Relaxed surfaces of AlB2 (P6/mmm)

Miller indices refer to the conventional cell with roughly a = 3.0 Å, c = 3.3 Å. A slab's termination, or an adsorbate's site, needn't be the most stable one. Unless it was free, the lattice is the bulk crystal's, which may come from another functional.

A (0001) slab (5 Al and 10 B atoms), relaxed in r2SCAN+rVV10 with the first 6 atoms held:
15
Lattice="2.9922 0 0 -1.4961 2.5914 0 0 0 28.6098" pbc="T T F"
Al 0 0 11.857
B 1.496 0.864 13.489
B 0 1.728 13.489
Al 0 0 15.121
B 1.496 0.864 16.753
B 0 1.728 16.753
B 1.496 0.864 7.041
B 0 1.728 7.041
Al 0 0 8.484
B 1.496 0.864 10.275
B 0 1.728 10.275
Al 0 0 18.417
B 1.496 0.864 20.003
B 0 1.728 20.003
Al 0 0 21.797
